Relaxed structures from a DFT study of F2 adsorbed on bare W(110)

They can include metastable forms and reference structures, such as a clean host or a free molecule. Learned potentials proposed many of the starting structures, and made any amorphous part.

A slab (F2W64), relaxed in r2SCAN+rVV10 with the first 32 atoms held:
66
Lattice="10.9511 0 0 -3.6504 10.3248 0 0 0 24" pbc="T T F"
W 0.91 1.29 5
W 3.65 1.29 5
W 6.39 1.29 5
W 9.13 1.29 5
W 0 3.87 5
W 2.74 3.87 5
W 5.48 3.87 5
W 8.21 3.87 5
W -0.91 6.45 5
W 1.82 6.45 5
W 4.56 6.45 5
W 7.3 6.45 5
W -1.82 9.03 5
W 0.91 9.03 5
W 3.65 9.03 5
W 6.39 9.03 5
W 0 0 7.24
W 2.74 0 7.24
W 5.48 0 7.24
W 8.21 0 7.24
W -0.91 2.58 7.24
W 1.82 2.58 7.24
W 4.56 2.58 7.24
W 7.3 2.58 7.24
W -1.82 5.16 7.24
W 0.91 5.16 7.24
W 3.65 5.16 7.24
W 6.39 5.16 7.24
W 0 7.74 7.24
W 2.74 7.74 7.24
W 5.48 7.74 7.24
W 8.211 7.74 7.24
W 0.917 1.286 9.484
W 3.65 1.286 9.477
W 6.386 1.293 9.482
W 9.128 1.292 9.483
W 0.005 3.864 9.486
W 2.732 3.871 9.481
W 5.472 3.874 9.475
W 8.211 3.87 9.486
W -0.907 6.452 9.497
W 1.82 6.453 9.507
W 4.542 6.466 9.484
W 7.299 6.455 9.465
W -1.815 9.031 9.474
W 0.935 9.016 9.507
W 3.659 9.041 9.465
W 6.393 9.033 9.472
W 5.484 0.025 11.626
W 8.225 0.015 11.621
W 1.818 2.587 11.643
W 4.557 2.58 11.638
W 7.296 2.571 11.647
W 10.04 2.568 11.642
W 3.656 5.146 11.621
W 9.061 5.128 11.614
W 6.376 5.167 11.636
W 8.213 7.726 11.63
W 5.491 7.753 11.614
W -3.638 10.317 11.638
W -0.899 10.303 11.64
W 0.932 5.119 11.686
W -0.057 7.745 11.684
W 2.81 7.792 11.861
F 0.412 6.407 13.265
F 2.715 7.725 13.735

A slab (F2W64), relaxed in rev-vdW-DF2 with the first 32 atoms held:
66
Lattice="10.9873 0 0 -3.6624 10.3589 0 0 0 24.0792" pbc="T T F"
W 0.916 1.295 5.016
W 3.662 1.295 5.016
W 6.409 1.295 5.016
W 9.156 1.295 5.016
W 0 3.885 5.016
W 2.747 3.885 5.016
W 5.494 3.885 5.016
W 8.24 3.885 5.016
W -0.916 6.474 5.016
W 1.831 6.474 5.016
W 4.578 6.474 5.016
W 7.325 6.474 5.016
W -1.831 9.064 5.016
W 0.916 9.064 5.016
W 3.662 9.064 5.016
W 6.409 9.064 5.016
W 0 0 7.259
W 2.747 0 7.259
W 5.494 0 7.259
W 8.24 0 7.259
W -0.916 2.59 7.259
W 1.831 2.59 7.259
W 4.578 2.59 7.259
W 7.325 2.59 7.259
W -1.831 5.179 7.259
W 0.916 5.179 7.259
W 3.662 5.179 7.259
W 6.409 5.179 7.259
W -2.747 7.77 7.259
W 0 7.77 7.259
W 2.747 7.77 7.259
W 5.494 7.77 7.259
W 0.92 1.29 9.506
W 3.662 1.295 9.506
W 6.405 1.299 9.506
W 9.156 1.295 9.508
W 0 3.871 9.496
W 2.741 3.887 9.516
W 5.479 3.889 9.502
W 8.236 3.882 9.5
W -0.906 6.475 9.512
W 1.831 6.474 9.544
W 4.568 6.474 9.512
W 7.325 6.474 9.483
W -1.817 9.059 9.503
W 0.922 9.061 9.516
W 3.662 9.078 9.495
W 6.414 9.066 9.5
W 9.095 5.146 11.633
W 5.555 7.803 11.633
W 0.011 0.006 11.671
W 5.508 0 11.671
W 8.244 0.019 11.668
W 1.817 2.59 11.671
W 4.557 2.61 11.672
W 7.314 2.584 11.67
W 10.068 2.571 11.668
W 0.873 5.109 11.7
W 3.708 5.182 11.73
W 6.393 5.203 11.662
W -2.731 7.746 11.662
W -0.045 7.766 11.731
W 2.789 7.84 11.7
W -0.895 10.338 11.672
F 0.499 6.446 13.323
F 3.156 6.5 13.322

A slab (F2W64), relaxed in vdW-DF2 with the first 32 atoms held:
66
Lattice="11.2424 0 0 -3.7475 10.5994 0 0 0 24.6384" pbc="T T F"
W 0.937 1.325 5.133
W 3.747 1.325 5.133
W 6.558 1.325 5.133
W 9.369 1.325 5.133
W 0 3.975 5.133
W 2.811 3.975 5.133
W 5.622 3.975 5.133
W 8.431 3.975 5.133
W -0.937 6.625 5.133
W 1.873 6.625 5.133
W 4.684 6.625 5.133
W 7.495 6.625 5.133
W -1.874 9.274 5.133
W 0.937 9.274 5.133
W 3.747 9.274 5.133
W 6.558 9.274 5.133
W 0 0 7.427
W 2.811 0 7.427
W 5.622 0 7.427
W 8.431 0 7.427
W -0.937 2.65 7.427
W 1.873 2.65 7.427
W 4.684 2.65 7.427
W 7.495 2.65 7.427
W -1.874 5.299 7.427
W 0.937 5.299 7.427
W 3.747 5.299 7.427
W 6.558 5.299 7.427
W -2.811 7.95 7.427
W 0 7.95 7.427
W 2.811 7.95 7.427
W 5.622 7.95 7.427
W 0.941 1.319 9.73
W 3.748 1.325 9.73
W 6.554 1.33 9.731
W 9.369 1.325 9.732
W 0.001 3.96 9.72
W 2.805 3.978 9.742
W 5.607 3.98 9.725
W 8.427 3.973 9.724
W -0.926 6.627 9.74
W 4.673 6.622 9.739
W 7.495 6.625 9.705
W -1.859 9.269 9.725
W 0.942 9.271 9.742
W 3.746 9.289 9.72
W 6.563 9.276 9.724
W 1.874 6.625 9.778
W 0.013 0.008 11.947
W 5.642 0.002 11.946
W 8.438 0.025 11.944
W 1.853 2.648 11.947
W 7.482 2.642 11.947
W 10.299 2.625 11.944
W 4.659 2.674 11.947
W 6.54 5.325 11.937
W 9.299 5.257 11.906
W -2.792 7.924 11.937
W 5.691 7.992 11.906
W -0.911 10.576 11.947
W 0.883 5.199 11.978
W 3.807 5.285 12.007
W -0.06 7.964 12.007
W 2.864 8.05 11.978
F 0.517 6.597 13.612
F 3.228 6.651 13.611

A slab (F2W64), relaxed in RPBE with the first 32 atoms held:
66
Lattice="11.0749 0 0 -3.6916 10.4415 0 0 0 24.2712" pbc="T T F"
W 0.923 1.306 5.057
W 3.691 1.306 5.057
W 6.46 1.306 5.057
W 9.229 1.306 5.057
W 0 3.916 5.057
W 2.769 3.916 5.057
W 5.538 3.916 5.057
W 8.306 3.916 5.057
W -0.923 6.526 5.057
W 1.846 6.526 5.057
W 4.615 6.526 5.057
W 7.383 6.526 5.057
W -1.846 9.136 5.057
W 0.923 9.136 5.057
W 3.691 9.136 5.057
W 6.46 9.136 5.057
W 0 0 7.317
W 2.769 0 7.317
W 5.538 0 7.317
W 8.306 0 7.317
W -0.923 2.61 7.317
W 1.846 2.61 7.317
W 4.615 2.61 7.317
W 7.384 2.61 7.317
W -1.846 5.22 7.317
W 0.923 5.22 7.317
W 3.691 5.22 7.317
W 6.46 5.22 7.317
W -2.769 7.831 7.317
W 0 7.831 7.317
W 2.769 7.831 7.317
W 5.538 7.831 7.317
W 0.927 1.3 9.585
W 3.692 1.305 9.584
W 6.457 1.31 9.585
W 9.229 1.305 9.586
W 0 3.902 9.575
W 2.762 3.919 9.596
W 5.522 3.92 9.581
W 8.301 3.913 9.578
W -0.913 6.527 9.591
W 1.846 6.526 9.626
W 4.605 6.525 9.591
W 7.383 6.526 9.56
W -1.831 9.131 9.581
W 0.93 9.133 9.596
W 3.692 9.149 9.575
W 6.466 9.139 9.578
W 9.165 5.185 11.724
W 5.601 7.867 11.724
W 0.011 0.007 11.764
W 8.31 0.019 11.76
W 1.831 2.612 11.763
W 4.593 2.632 11.764
W 7.372 2.603 11.764
W 10.148 2.591 11.76
W 0.874 5.149 11.798
W 3.738 5.225 11.826
W 6.445 5.244 11.753
W -2.753 7.807 11.753
W -0.046 7.826 11.826
W 2.818 7.902 11.799
W -0.901 10.42 11.764
W 1.861 10.439 11.763
F 0.485 6.49 13.446
F 3.203 6.561 13.446
